Relaxed point defects in S2BrPZn4 (Pmn21)

Each is one defect in a periodic cell, named by the atoms that it adds and removes. Nearby atoms may have rearranged, and its site needn't be the most stable one. Unless it was free, the lattice is the bulk crystal's, which may come from another functional.

P in place of one Br atom (Br7P9S16Zn32, charge -2), relaxed in r2SCAN:
64
Lattice="7.7868 6.8187 -6.4333 7.7868 -6.8187 -6.4333 -7.7868 6.8187 -6.4333" pbc="T T T"
Zn 7.786 5.725 -16.592
S 5.843 4.487 -16.105
S 9.73 4.487 -16.105
Br 3.902 7.961 -16.072
Zn 7.788 1.415 -13.855
Zn 5.561 4.452 -13.781
Zn 10.014 4.452 -13.782
Zn 2.205 11.251 -13.752
Zn 1.931 4.699 -13.608
Zn 3.87 1.108 -13.361
Zn 11.705 1.109 -13.362
Zn 3.892 7.917 -13.298
S 5.848 2.315 -12.87
S 9.727 2.316 -12.869
S 1.97 2.356 -12.865
P 3.901 5.685 -12.889
S 1.936 9.123 -12.885
Br 0.003 12.478 -12.85
Br 7.788 5.678 -12.84
Zn 3.923 -1.461 -10.623
Zn 11.651 -1.463 -10.624
Zn 1.692 2.379 -10.55
Zn 3.883 5.34 -10.642
Zn 0.003 5.748 -10.595
Zn -1.646 9.149 -10.575
Zn 1.646 9.149 -10.574
Zn 6.11 2.334 -10.532
Zn 9.465 2.334 -10.532
Zn -1.69 2.377 -10.549
Zn 7.787 -1.096 -10.112
Zn 7.787 5.731 -10.125
P 0.002 1.129 -9.655
S -1.94 4.515 -9.652
S 1.943 4.515 -9.65
S 5.843 4.495 -9.653
S 9.73 4.495 -9.653
P 0.001 7.879 -9.656
S 5.831 -2.316 -9.627
S 9.744 -2.315 -9.624
Br 3.886 1.145 -9.637
P 7.787 1.125 -9.62
Br -3.894 7.975 -9.632
Br 3.897 7.974 -9.632
Zn 7.788 -5.284 -7.376
Zn 0.001 1.456 -7.401
Zn -2.2 4.485 -7.352
Zn 2.202 4.485 -7.351
Zn 7.786 1.005 -7.288
Zn 5.586 4.432 -7.318
Zn 5.857 -2.123 -7.175
Zn 3.897 1.096 -6.866
P 3.888 -1.136 -6.454
P 7.787 -1.142 -6.454
S 5.851 2.303 -6.453
S 5.818 -4.463 -6.431
S -1.937 2.34 -6.423
S 1.939 2.339 -6.425
P -3.901 5.698 -6.444
Br -0.001 5.662 -6.434
P 3.903 5.699 -6.445
Zn 3.905 -1.48 -4.208
Zn -1.689 2.382 -4.085
Zn 1.694 2.383 -4.086
P 0.003 1.137 -3.198

Zn in place of one P atom (Br8P7S16Zn33, charge +1), relaxed in r2SCAN:
64
Lattice="7.7868 6.8187 -6.4333 7.7868 -6.8187 -6.4333 -7.7868 6.8187 -6.4333" pbc="T T T"
Br 4.091 7.997 -16.114
S 5.791 4.503 -15.999
S 9.755 4.502 -15.998
Zn 7.775 5.62 -15.636
Zn 7.767 1.446 -13.796
Zn 2.154 4.483 -13.837
Zn 5.393 4.331 -13.71
Zn 10.143 4.333 -13.709
Zn 2.121 11.297 -13.707
Zn 11.64 1.028 -13.368
Zn 3.86 7.89 -13.441
Zn 3.885 1.029 -13.339
S 1.906 2.306 -12.987
P 3.815 5.691 -12.857
S 1.938 9.125 -12.859
S 5.8 2.251 -12.808
S 9.733 2.254 -12.807
Br -0.023 5.635 -12.829
Br -0.027 12.542 -12.835
Br 7.762 5.432 -12.738
Zn -1.427 2.765 -10.851
Zn 1.244 2.803 -10.874
Zn 11.672 -1.358 -10.592
Zn 3.881 -1.347 -10.582
Zn 3.886 5.403 -10.601
Zn -1.724 9.2 -10.553
Zn 6.039 2.296 -10.472
Zn 9.497 2.315 -10.474
Zn 1.687 9.195 -10.545
Zn 7.769 -1.116 -10.155
Zn -0.029 5.842 -10.102
Zn 7.764 5.648 -10.02
S 5.823 -2.345 -9.709
S 9.72 -2.34 -9.715
Br 3.715 1.155 -9.663
Br 3.878 7.973 -9.651
P 7.779 1.09 -9.617
Zn -0.054 1.161 -9.611
S 5.792 4.46 -9.622
S 9.741 4.471 -9.613
S -1.969 4.606 -9.63
S 1.903 4.586 -9.628
P -0.023 8.036 -9.62
Zn 7.766 -5.46 -7.511
Zn 5.583 -2.332 -7.398
Zn 7.773 1.426 -7.366
Zn -2.189 4.438 -7.294
Zn 2.145 4.423 -7.291
Zn 5.617 4.478 -7.285
Zn -0.025 0.996 -7.123
Zn 3.896 1.081 -7.027
S 5.822 -4.518 -6.572
S -1.927 2.233 -6.528
S 1.881 2.221 -6.531
P 3.925 -1.115 -6.425
S 5.82 2.309 -6.432
P -3.914 5.639 -6.42
P 3.866 5.64 -6.43
Br -0.019 5.656 -6.421
Zn 3.842 -1.378 -4.168
Zn -1.727 2.314 -4.164
Zn 1.703 2.315 -4.168
P -0.012 1.081 -3.327
Br 3.87 1.163 -3.201
